Relaxed structures: P63/m Nb3Te4(10-10) on Pnma GdAlO3(001)

2 cells of Nb3Te4(10-10) on 2 of GdAlO3(001), with [0001] along [010]; the film is strained by +1.5% and −1.8% in the plane and +0.0% along its normal. The learned potential PET-MAD placed the film on the substrate, for up to three pairs of terminations. DFT then relaxed up to 6 Å on each side of the interface, with the rest of the substrate held and the rest of the film rigid, and the same atoms of each slab alone.

The interface (28 Al, 28 Gd, 24 Nb, 84 O and 32 Te atoms), relaxed in r2SCAN+rVV10:
196
Lattice="0 7.4027 0 -10.5563 0 0 0 0 50.4" pbc="T T F"
O -8.862 0.127 7.207
O -3.583 0.127 7.207
O -8.862 3.576 7.206
O -3.584 3.576 7.206
O -5.281 5.552 7.749
O -0.003 5.552 7.749
Gd -7.833 1.854 8.041
Gd -2.555 1.854 8.041
Gd -8.145 5.554 8.007
Gd -2.867 5.554 8.007
Al -10.416 3.751 8.176
Al -5.138 3.751 8.176
Al -10.416 7.353 8.176
Al -5.138 7.353 8.176
O -5.495 1.851 8.252
O -0.217 1.851 8.252
O -6.802 3.978 9.136
O -1.524 3.978 9.136
O -6.8 7.125 9.138
O -1.522 7.125 9.138
O -9.492 3.982 9.724
O -4.213 3.982 9.724
O -9.491 7.119 9.723
O -4.212 7.119 9.723
O -8.066 1.85 10.255
O -2.788 1.85 10.255
Gd -5.562 5.552 10.616
Gd -0.284 5.552 10.616
Al -7.916 0.002 10.683
Al -2.638 0.002 10.683
Al -7.917 3.698 10.683
Al -2.638 3.698 10.683
Gd -10.331 1.851 10.751
Gd -5.052 1.851 10.751
O -7.791 5.551 11.108
O -2.512 5.551 11.108
O -6.394 0.331 11.773
O -1.116 0.331 11.773
O -6.394 3.369 11.772
O -1.116 3.369 11.772
O -9.008 0.32 12.216
O -3.73 0.32 12.216
O -9.008 3.381 12.216
O -3.73 3.381 12.216
O -10.475 5.552 12.881
O -5.196 5.552 12.881
Gd -7.702 1.851 13.228
Gd -2.424 1.851 13.228
Al -5.278 0 13.278
Al 0 0 13.278
Al -5.278 3.701 13.278
Al 0 3.701 13.278
Gd -8.133 5.552 13.327
Gd -2.854 5.552 13.327
O -5.36 1.851 13.675
O -0.082 1.851 13.675
O -6.787 4.001 14.396
O -1.509 4.001 14.396
O -6.787 7.103 14.396
O -1.509 7.103 14.396
O -9.426 4.001 14.767
O -4.148 4.001 14.767
O -9.426 7.103 14.767
O -4.148 7.103 14.767
O -7.999 1.851 15.488
O -2.721 1.851 15.488
Gd -5.494 5.552 15.835
Gd -0.215 5.552 15.835
Al -7.917 0 15.885
Al -2.639 0 15.885
Gd -10.341 1.851 15.934
Gd -5.063 1.851 15.934
Al -7.917 3.701 15.885
Al -2.639 3.701 15.885
O -7.836 5.552 16.282
O -2.557 5.552 16.282
O -6.408 0.3 17.003
O -1.13 0.3 17.003
O -6.408 3.401 17.003
O -1.13 3.401 17.003
O -9.047 0.3 17.374
O -3.769 0.3 17.374
O -9.047 3.401 17.374
O -3.769 3.401 17.374
O -10.475 5.552 18.095
O -5.196 5.552 18.095
Gd -7.702 1.851 18.442
Gd -2.424 1.851 18.442
Al -5.278 0 18.492
Al 0 0 18.492
Al -5.278 3.701 18.492
Al 0 3.701 18.492
Gd -8.133 5.552 18.542
Gd -2.854 5.552 18.542
O -5.36 1.851 18.889
O -0.082 1.851 18.889
O -6.792 4.005 19.577
O -1.519 4.006 19.605
O -6.792 7.1 19.577
O -1.526 7.098 19.591
O -9.419 3.988 19.979
O -4.137 3.999 20.024
O -9.42 7.116 19.977
O -4.137 7.106 20.019
O -7.972 1.852 20.695
O -2.768 1.854 20.75
Gd -5.501 5.554 21.048
Al -7.897 0.009 21.095
Al -2.619 0.014 21.141
Gd -10.279 1.859 21.101
Al -7.894 3.695 21.097
Al -2.62 3.691 21.15
Gd -0.196 5.553 21.053
Gd -5.06 1.848 21.162
O -7.835 5.552 21.465
O -2.528 5.554 21.57
O -6.333 0.206 22.09
O -1.029 0.251 22.064
O -1.048 3.449 22.108
O -6.33 3.495 22.088
O -9.015 0.277 22.599
O -9.02 3.426 22.606
O -3.726 0.212 22.764
O -3.719 3.5 22.793
Al -0.053 0.09 23.525
O -10.309 5.553 23.531
O -5.229 5.551 23.501
Al -0.052 3.61 23.556
Al -5.496 0.037 23.687
Al -5.5 3.666 23.686
Gd -7.974 5.554 23.728
Gd -2.91 5.556 23.804
Gd -7.914 1.85 24.036
O -5.284 1.855 23.985
O -10.296 1.843 24.164
Gd -2.912 1.847 24.177
O -1.522 7.3 24.595
O -7.032 3.798 24.652
O -1.479 3.81 24.701
O -7.034 7.309 24.65
Te -4.209 7.348 26.532
Nb -1.36 7.386 26.572
Te -4.184 3.727 26.711
Nb -1.414 3.728 26.666
Te -10.395 1.849 27.921
Te -10.347 5.567 27.896
Nb -2.728 1.711 28.159
Nb -2.702 5.703 28.234
Te -5.162 1.819 29.873
Te -5.162 5.564 29.878
Te -1.981 3.708 30.325
Te -8.338 0.007 30.443
Te -1.942 0.028 30.408
Te -8.324 3.705 30.439
Nb -10.333 1.875 30.941
Nb -10.331 5.549 30.935
Nb -5.743 3.688 31.877
Nb -5.743 7.389 31.877
Nb -3.441 1.873 32.071
Nb -3.441 5.574 32.071
Nb -9.368 0.016 33.022
Nb -9.368 3.718 33.022
Te -7.213 1.853 33.542
Te -0.832 1.881 33.509
Te -7.213 5.555 33.542
Te -0.832 5.583 33.509
Te -4.026 0.04 34.079
Te -4.026 3.741 34.079
Nb -6.567 0.012 35.689
Nb -6.567 3.713 35.689
Te -9.327 3.696 36.042
Te -9.327 7.398 36.042
Te -5.133 1.866 37.209
Te -5.133 5.567 37.209
Nb -7.891 1.851 37.566
Nb -7.891 5.553 37.566
Te -10.344 1.851 39.286
Te -10.344 5.553 39.286
Te -2.952 0.004 39.553
Te -2.952 3.706 39.553
Te -7.154 0.004 39.702
Te -7.154 3.705 39.702
Nb -4.994 1.856 40.155
Nb -4.994 5.557 40.155
Nb -0.434 0.001 41.271
Nb -0.434 3.702 41.271
Nb -8.546 1.855 41.402
Nb -8.546 5.556 41.402
Nb -3.857 0.007 42.113
Nb -3.857 3.708 42.113
Te -5.819 1.856 42.859
Te -5.819 5.557 42.859
Te -1.875 1.852 43.038
Te -1.875 5.553 43.038
Te -9.179 0.006 43.357
Te -9.179 3.708 43.357

The strained slab of P63/m Nb3Te4(10-10) alone (24 Nb and 32 Te atoms), relaxed in r2SCAN+rVV10:
56
Lattice="0 7.4027 0 -10.5563 0 0 0 0 30.24" pbc="T T F"
Te -4.013 0.014 6.727
Nb -1.338 0.017 6.686
Te -4.013 3.715 6.727
Nb -1.338 3.718 6.686
Te -10.322 1.867 7.995
Te -10.322 5.569 7.995
Nb -2.588 1.866 8.336
Nb -2.588 5.567 8.336
Te -5.077 1.849 10.017
Te -5.077 5.55 10.017
Te -1.889 0.021 10.538
Te -1.889 3.722 10.538
Te -8.272 0.012 10.587
Te -8.272 3.714 10.587
Nb -10.284 1.867 11.073
Nb -10.284 5.568 11.073
Nb -5.668 3.694 12.027
Nb -5.668 7.395 12.027
Nb -3.366 1.879 12.22
Nb -3.366 5.581 12.22
Nb -9.293 0.023 13.172
Nb -9.293 3.724 13.172
Te -7.138 1.859 13.691
Te -0.756 1.888 13.659
Te -7.138 5.561 13.691
Te -0.756 5.589 13.659
Te -3.951 0.046 14.228
Te -3.951 3.747 14.228
Nb -6.492 0.018 15.839
Nb -6.492 3.72 15.839
Te -9.252 0.001 16.192
Te -9.252 3.702 16.192
Te -5.058 1.872 17.359
Te -5.058 5.573 17.359
Nb -7.816 1.857 17.716
Nb -7.816 5.559 17.716
Te -10.269 1.858 19.436
Te -10.269 5.559 19.436
Te -2.877 0.011 19.702
Te -2.877 3.712 19.702
Te -7.078 0.01 19.851
Te -7.078 3.712 19.851
Nb -4.918 1.862 20.304
Nb -4.918 5.563 20.304
Nb -0.359 0.007 21.421
Nb -0.359 3.708 21.421
Nb -8.471 1.861 21.551
Nb -8.471 5.562 21.551
Nb -3.782 0.013 22.262
Nb -3.782 3.715 22.262
Te -5.744 1.862 23.009
Te -5.744 5.563 23.009
Te -1.8 1.858 23.188
Te -1.8 5.559 23.188
Te -9.104 0.013 23.506
Te -9.104 3.714 23.506

The interface (28 Al, 28 Gd, 24 Nb, 84 O and 32 Te atoms), relaxed in r2SCAN+rVV10:
196
Lattice="0 7.4027 0 -10.5563 0 0 0 0 50.4" pbc="T T F"
O -7.179 0.113 7.094
O -1.9 0.113 7.094
O -8.866 3.63 7.165
O -3.587 3.63 7.165
O -10.421 5.649 7.683
O -5.143 5.649 7.683
Gd -8.101 5.678 8.002
Gd -2.823 5.678 8.002
Gd -7.825 1.985 8.062
Gd -2.547 1.985 8.062
Al -5.619 7.352 8.124
Al -0.341 7.352 8.124
Al -10.371 3.82 8.155
Al -5.092 3.82 8.155
O -5.385 1.842 8.288
O -0.107 1.842 8.288
O -6.785 4.01 9.042
O -1.507 4.01 9.042
O -6.696 6.978 9.478
O -1.418 6.978 9.478
O -9.359 7.168 9.47
O -4.081 7.168 9.47
O -9.482 3.962 9.735
O -4.204 3.962 9.735
O -7.998 1.867 10.29
O -2.72 1.867 10.29
Gd -10.332 1.841 10.733
Gd -5.053 1.841 10.733
Al -7.912 3.71 10.725
Al -2.634 3.71 10.725
Gd -5.471 5.562 10.684
Gd -0.193 5.562 10.684
Al -7.915 7.399 10.733
Al -2.637 7.399 10.733
O -7.837 5.529 11.176
O -2.559 5.529 11.176
O -6.362 3.397 11.772
O -1.084 3.397 11.772
O -6.43 0.362 11.885
O -1.152 0.362 11.885
O -9.069 0.312 12.177
O -3.791 0.312 12.177
O -9.002 3.372 12.253
O -3.724 3.372 12.253
O -10.475 5.552 12.921
O -5.196 5.552 12.921
Al -5.278 0 13.318
Al 0 0 13.318
Gd -7.702 1.851 13.269
Gd -2.424 1.851 13.269
Al -5.278 3.701 13.318
Al 0 3.701 13.318
Gd -8.133 5.552 13.368
Gd -2.854 5.552 13.368
O -5.36 1.851 13.715
O -0.082 1.851 13.715
O -6.787 4.001 14.436
O -1.509 4.001 14.436
O -6.787 7.103 14.436
O -1.509 7.103 14.436
O -9.426 4.001 14.808
O -4.148 4.001 14.808
O -9.426 7.103 14.808
O -4.148 7.103 14.808
O -7.999 1.851 15.529
O -2.721 1.851 15.529
Al -7.917 0 15.925
Al -2.639 0 15.925
Al -7.917 3.701 15.925
Al -2.639 3.701 15.925
Gd -5.494 5.552 15.876
Gd -0.215 5.552 15.876
Gd -10.341 1.851 15.975
Gd -5.063 1.851 15.975
O -7.836 5.552 16.322
O -2.557 5.552 16.322
O -6.408 0.3 17.044
O -1.13 0.3 17.044
O -6.408 3.401 17.044
O -1.13 3.401 17.044
O -9.047 0.3 17.415
O -3.769 0.3 17.415
O -9.047 3.401 17.415
O -3.769 3.401 17.415
O -10.475 5.552 18.136
O -5.196 5.552 18.136
Al -5.278 0 18.533
Al 0 0 18.533
Gd -7.702 1.851 18.483
Gd -2.424 1.851 18.483
Al -5.278 3.701 18.533
Al 0 3.701 18.533
Gd -8.133 5.552 18.582
Gd -2.854 5.552 18.582
O -5.36 1.851 18.93
O -0.082 1.851 18.93
O -6.808 4.016 19.646
O -1.499 4.012 19.624
O -1.492 7.098 19.634
O -6.801 7.098 19.657
O -4.147 3.979 20.033
O -4.13 7.117 19.977
O -9.426 3.991 20.076
O -9.415 7.09 20.065
O -2.603 1.862 20.713
O -8.085 1.86 20.799
Al -2.605 0.004 21.115
Al -2.602 3.692 21.146
Gd -0.231 5.53 21.122
Gd -5.478 5.587 21.071
Gd -4.978 1.822 21.174
Gd -10.401 1.867 21.18
Al -7.917 3.701 21.168
Al -7.899 7.402 21.191
O -2.572 5.545 21.483
O -7.841 5.53 21.664
O -1.086 0.132 22.22
O -6.332 0.296 22.198
O -6.4 3.372 22.168
O -1.025 3.534 22.166
O -3.745 0.37 22.471
O -3.691 3.379 22.663
O -8.963 0.282 22.767
O -9.073 3.41 22.965
O -4.993 5.483 23.336
Al -5.295 3.691 23.53
Al -10.508 0.069 23.611
O -0.025 5.639 23.661
Al -5.067 7.36 23.722
Gd -7.533 1.801 23.831
Al -0.257 3.522 23.839
Gd -2.676 5.528 23.773
Gd -8.181 5.481 23.978
O -0.393 1.686 24.14
Gd -2.777 1.798 24.147
O -5.201 1.915 24.066
O -6.664 7.141 24.639
O -1.813 3.791 24.749
O -6.668 3.911 24.728
O -3.605 7.224 24.9
Te -9.419 7.339 26.486
Nb -6.55 7.318 26.609
Te -9.421 3.69 26.707
Nb -6.653 3.716 26.707
Te -5.093 1.821 27.962
Te -5.061 5.517 28.009
Nb -7.973 1.673 28.161
Nb -7.97 5.66 28.243
Te -10.414 1.815 29.903
Te -10.422 5.564 29.911
Te -7.253 3.658 30.361
Te -7.207 7.386 30.434
Te -3.027 3.673 30.478
Te -3.046 7.38 30.48
Nb -5.039 1.841 30.975
Nb -5.041 5.506 30.978
Nb -0.446 3.695 31.914
Nb -0.446 7.396 31.914
Nb -8.7 1.808 32.108
Nb -8.7 5.509 32.108
Nb -4.072 3.665 33.059
Nb -4.072 7.366 33.059
Te -6.091 1.799 33.546
Te -6.091 5.501 33.546
Te -1.916 1.828 33.578
Te -1.916 5.529 33.578
Te -9.285 3.641 34.116
Te -9.285 7.342 34.116
Nb -1.27 3.669 35.726
Nb -1.27 7.37 35.726
Te -4.03 3.686 36.079
Te -4.03 7.387 36.079
Te -10.392 1.815 37.246
Te -10.392 5.516 37.246
Nb -2.594 1.83 37.603
Nb -2.594 5.531 37.603
Te -5.047 1.83 39.323
Te -5.047 5.531 39.323
Te -8.212 3.676 39.589
Te -8.212 7.378 39.589
Te -1.857 3.677 39.739
Te -1.857 7.378 39.739
Nb -10.253 1.825 40.191
Nb -10.253 5.526 40.191
Nb -5.694 3.68 41.308
Nb -5.694 7.382 41.308
Nb -3.25 1.826 41.439
Nb -3.25 5.528 41.439
Nb -9.116 3.674 42.15
Nb -9.116 7.375 42.15
Te -0.522 1.825 42.896
Te -0.522 5.526 42.896
Te -7.135 1.829 43.075
Te -7.135 5.531 43.075
Te -3.882 3.674 43.393
Te -3.882 7.376 43.393

The interface (28 Al, 28 Gd, 24 Nb, 84 O and 32 Te atoms), relaxed in r2SCAN+rVV10:
196
Lattice="0 7.4027 0 -10.5563 0 0 0 0 50.4" pbc="T T F"
O -8.862 0.127 7.002
O -3.583 0.127 7.002
O -8.862 3.576 7.001
O -3.584 3.576 7.001
O -5.281 5.552 7.544
O -0.003 5.552 7.544
Gd -7.833 1.854 7.836
Gd -2.555 1.854 7.836
Gd -8.145 5.554 7.802
Gd -2.867 5.554 7.802
O -5.495 1.851 8.047
O -0.217 1.851 8.047
Al -10.416 3.751 7.971
Al -5.138 3.751 7.971
Al -10.416 7.353 7.972
Al -5.138 7.353 7.972
O -6.802 3.978 8.931
O -1.524 3.978 8.931
O -6.8 7.125 8.933
O -1.522 7.125 8.933
O -9.492 3.982 9.519
O -4.213 3.982 9.519
O -9.491 7.119 9.518
O -4.212 7.119 9.518
O -8.066 1.85 10.05
O -2.788 1.85 10.05
Gd -5.562 5.552 10.411
Gd -0.284 5.552 10.411
Al -7.916 0.002 10.478
Al -2.638 0.002 10.478
Gd -10.331 1.851 10.546
Gd -5.052 1.851 10.546
Al -7.917 3.698 10.478
Al -2.638 3.698 10.478
O -7.791 5.551 10.903
O -2.512 5.551 10.903
O -6.394 0.331 11.568
O -1.116 0.331 11.568
O -6.394 3.369 11.568
O -1.116 3.369 11.568
O -9.008 0.32 12.011
O -3.73 0.32 12.011
O -9.008 3.381 12.011
O -3.73 3.381 12.011
O -10.475 5.552 12.676
O -5.196 5.552 12.676
Gd -7.702 1.851 13.023
Gd -2.424 1.851 13.023
Al -5.278 0 13.073
Al 0 0 13.073
Al -5.278 3.701 13.073
Al 0 3.701 13.073
Gd -8.133 5.552 13.122
Gd -2.854 5.552 13.122
O -5.36 1.851 13.469
O -0.082 1.851 13.469
O -6.787 4.001 14.191
O -1.509 4.001 14.191
O -6.787 7.103 14.191
O -1.509 7.103 14.191
O -9.426 4.001 14.562
O -4.148 4.001 14.562
O -9.426 7.103 14.562
O -4.148 7.103 14.562
O -7.999 1.851 15.283
O -2.721 1.851 15.283
Gd -5.494 5.552 15.63
Gd -0.215 5.552 15.63
Al -7.917 0 15.68
Al -2.639 0 15.68
Gd -10.341 1.851 15.729
Gd -5.063 1.851 15.729
Al -7.917 3.701 15.68
Al -2.639 3.701 15.68
O -7.836 5.552 16.077
O -2.557 5.552 16.077
O -6.408 0.3 16.798
O -1.13 0.3 16.798
O -6.408 3.401 16.798
O -1.13 3.401 16.798
O -9.047 0.3 17.169
O -3.769 0.3 17.169
O -9.047 3.401 17.169
O -3.769 3.401 17.169
O -10.475 5.552 17.89
O -5.196 5.552 17.89
Gd -7.702 1.851 18.237
Gd -2.424 1.851 18.237
Al -5.278 0 18.287
Al 0 0 18.287
Al -5.278 3.701 18.287
Al 0 3.701 18.287
Gd -8.133 5.552 18.337
Gd -2.854 5.552 18.337
O -5.36 1.851 18.684
O -0.082 1.851 18.684
O -6.795 4.004 19.398
O -1.517 3.999 19.387
O -6.795 7.1 19.398
O -1.517 7.105 19.387
O -9.423 4.008 19.795
O -4.146 4.011 19.779
O -9.423 7.097 19.795
O -4.146 7.093 19.779
O -8.024 1.851 20.511
O -2.763 1.851 20.516
Al -7.913 0.009 20.92
Al -2.646 0.003 20.895
Gd -10.312 1.851 20.937
Gd -5.058 1.851 20.925
Al -7.913 3.693 20.92
Al -2.646 3.699 20.895
Gd -5.463 5.552 20.889
Gd -0.197 5.552 20.863
O -7.799 5.552 21.331
O -2.523 5.552 21.292
O -6.371 0.269 21.92
O -1.104 0.281 21.906
O -6.371 3.433 21.92
O -1.104 3.421 21.906
O -3.812 0.214 22.419
O -3.812 3.487 22.419
O -9.071 0.244 22.458
O -9.071 3.458 22.458
O -10.404 5.552 23.336
Al -0.18 0.044 23.438
Al -0.181 3.658 23.438
O -5.14 5.552 23.413
Al -5.453 0.094 23.451
Al -5.453 3.608 23.451
Gd -2.772 5.553 23.538
Gd -2.591 1.851 23.641
Gd -8.007 5.552 23.574
Gd -8.023 1.851 23.833
O -10.447 1.851 23.909
O -5.043 1.851 23.968
O -6.971 3.765 24.448
O -1.715 3.806 24.402
O -6.971 7.339 24.448
O -1.715 7.299 24.402
Te -9.7 3.73 26.687
Te -9.698 7.384 26.69
Te -2.385 1.854 27.078
Te -2.406 5.556 27.059
Te -6.303 1.856 27.273
Te -6.309 5.556 27.273
Nb -4.35 0.005 27.989
Nb -4.349 3.705 27.989
Nb -8.982 1.858 28.628
Nb -8.975 5.554 28.665
Nb -0.949 3.733 28.77
Nb -0.949 7.38 28.77
Nb -5.431 1.853 29.97
Nb -5.435 5.555 29.969
Te -7.619 0.011 30.37
Te -7.618 3.699 30.371
Te -3.384 0 30.543
Te -3.384 3.707 30.542
Te -0.23 1.856 30.723
Te -0.229 5.557 30.756
Nb -8.392 1.859 32.517
Nb -8.392 5.561 32.517
Te -5.632 1.842 32.871
Te -5.632 5.544 32.871
Te -9.826 0.012 34.038
Te -9.826 3.713 34.038
Nb -7.068 3.699 34.395
Nb -7.068 7.4 34.395
Te -4.519 3.665 36.007
Te -4.519 7.367 36.007
Te -7.709 1.852 36.539
Te -7.709 5.553 36.539
Te -1.322 1.827 36.575
Te -1.322 5.528 36.575
Nb -9.86 3.689 37.063
Nb -9.86 7.39 37.063
Nb -3.938 1.834 38.014
Nb -3.938 5.535 38.014
Nb -6.24 0.019 38.208
Nb -6.24 3.721 38.208
Nb -0.307 1.846 39.162
Nb -0.307 5.548 39.162
Te -8.851 3.7 39.662
Te -2.463 3.692 39.68
Te -8.851 7.401 39.662
Te -2.463 7.394 39.68
Te -5.663 1.865 40.209
Te -5.663 5.566 40.209
Nb -3.122 1.85 41.861
Nb -3.122 5.551 41.861
Te -0.274 1.847 42.245
Te -0.274 5.548 42.245
Te -4.595 0 43.461
Te -4.595 3.702 43.461
Nb -1.923 3.7 43.499
Nb -1.923 7.401 43.499

The strained slab of P63/m Nb3Te4(10-10) alone (24 Nb and 32 Te atoms), relaxed in r2SCAN+rVV10:
56
Lattice="0 7.4027 0 -10.5563 0 0 0 0 30.24" pbc="T T F"
Te -9.713 0.005 6.721
Te -9.713 3.707 6.723
Te -2.385 1.856 7.057
Te -2.385 5.557 7.056
Te -6.335 1.856 7.261
Te -6.335 5.558 7.261
Nb -4.359 0.006 7.967
Nb -4.36 3.707 7.967
Nb -9.028 1.855 8.693
Nb -9.028 5.559 8.693
Nb -0.952 0.004 8.817
Nb -0.952 3.709 8.817
Nb -5.454 1.855 9.955
Nb -5.455 5.556 9.955
Te -7.633 0.005 10.382
Te -7.634 3.706 10.382
Te -3.418 0.003 10.53
Te -3.418 3.705 10.53
Te -0.265 1.857 10.796
Te -0.265 5.559 10.798
Nb -8.397 1.86 12.525
Nb -8.397 5.561 12.525
Te -5.637 1.842 12.878
Te -5.637 5.544 12.878
Te -9.831 0.012 14.045
Te -9.831 3.713 14.045
Nb -7.073 3.699 14.402
Nb -7.073 7.4 14.402
Te -4.524 3.666 16.014
Te -4.524 7.367 16.014
Te -7.714 1.852 16.547
Te -7.714 5.554 16.547
Te -1.327 1.827 16.583
Te -1.327 5.529 16.583
Nb -9.865 3.689 17.07
Nb -9.865 7.39 17.07
Nb -3.943 1.834 18.021
Nb -3.943 5.535 18.021
Nb -6.245 0.019 18.215
Nb -6.245 3.721 18.215
Nb -0.313 1.847 19.169
Nb -0.313 5.548 19.169
Te -8.857 3.7 19.67
Te -2.468 3.693 19.687
Te -8.857 7.401 19.67
Te -2.468 7.394 19.687
Te -5.668 1.865 20.217
Te -5.668 5.566 20.217
Nb -3.127 1.85 21.868
Nb -3.127 5.552 21.868
Te -0.279 1.847 22.253
Te -0.279 5.548 22.253
Te -4.6 0.001 23.469
Te -4.6 3.702 23.469
Nb -1.929 3.7 23.507
Nb -1.929 7.402 23.507
